Relaxed crystal structures

LaFe2Al8 (Pbam), relaxed in r2SCAN:
{"group": "Pbam", "cell": {"a": 12.528, "b": 14.334, "c": 4.068}, "sites": [["La", "4g", 0.1599, 0.1812, 0], ["Fe", "4g", 0.0314, 0.5868, 0], ["Fe", "4g", 0.1478, 0.9014, 0], ["Al", "2a", 0, 0, 0], ["Al", "2d", 0, 0.5, 0.5], ["Al", "4g", 0.0929, 0.7451, 0], ["Al", "4g", 0.1679, 0.4532, 0], ["Al", "4h", 0.0272, 0.8678, 0.5], ["Al", "4h", 0.0479, 0.3215, 0.5], ["Al", "4h", 0.1578, 0.6199, 0.5], ["Al", "4h", 0.1676, 0.0056, 0.5], ["Al", "4h", 0.2325, 0.828, 0.5]]}

La2Mn3FeSi4 (P-4m2), relaxed in r2SCAN:
{"group": "P-4m2", "cell": {"a": 4.162, "c": 10.356}, "sites": [["La", "2g", 0, 0.5, 0.2578], ["Mn", "1a", 0, 0, 0], ["Mn", "1b", 0.5, 0.5, 0], ["Mn", "1c", 0.5, 0.5, 0.5], ["Fe", "1d", 0, 0, 0.5], ["Si", "2g", 0, 0.5, 0.6191], ["Si", "2g", 0, 0.5, 0.8638]]}

La6Fe11Al3 (I4cm), relaxed in r2SCAN:
{"group": "I4cm", "cell": {"a": 8.216, "c": 24.09}, "sites": [["La", "4a", 0, 0, 0], ["La", "4a", 0, 0, 0.218], ["La", "8c", 0.1647, 0.6647, 0.2935], ["La", "8c", 0.1686, 0.6686, 0.9164], ["Fe", "4b", 0.5, 0, 0.1086], ["Fe", "8c", 0.1157, 0.6157, 0.6977], ["Fe", "8c", 0.1763, 0.6763, 0.0559], ["Fe", "8c", 0.1762, 0.6762, 0.1668], ["Fe", "16d", 0.0682, 0.2084, 0.11], ["Al", "4a", 0, 0, 0.3581], ["Al", "8c", 0.118, 0.618, 0.5169]]}

La3Fe (Pnma), relaxed in r2SCAN:
{"group": "Pnma", "cell": {"a": 7.295, "b": 9.727, "c": 6.945}, "sites": [["La", "4c", 0.0819, 0.25, 0.1191], ["La", "8d", 0.1603, 0.0633, 0.6643], ["Fe", "4c", 0.374, 0.25, 0.9736]]}

LaFeRhGe2 (I-4m2), relaxed in r2SCAN:
{"group": "I-4m2", "cell": {"a": 4.187, "c": 10.605}, "sites": [["La", "2a", 0, 0, 0], ["Fe", "2c", 0, 0.5, 0.25], ["Rh", "2d", 0, 0.5, 0.75], ["Ge", "4e", 0, 0, 0.3732]]}

La6Fe9Al4As (I4/mcm), relaxed in r2SCAN:
{"group": "I4/mcm", "cell": {"a": 8.199, "c": 24.129}, "sites": [["La", "8f", 0, 0, 0.1087], ["La", "16l", 0.1712, 0.6712, 0.1916], ["Fe", "4d", 0, 0.5, 0], ["Fe", "16k", 0.07, 0.2097, 0], ["Fe", "16l", 0.1763, 0.6763, 0.0553], ["Al", "16l", 0.1177, 0.6177, 0.4068], ["As", "4a", 0, 0, 0.25]]}
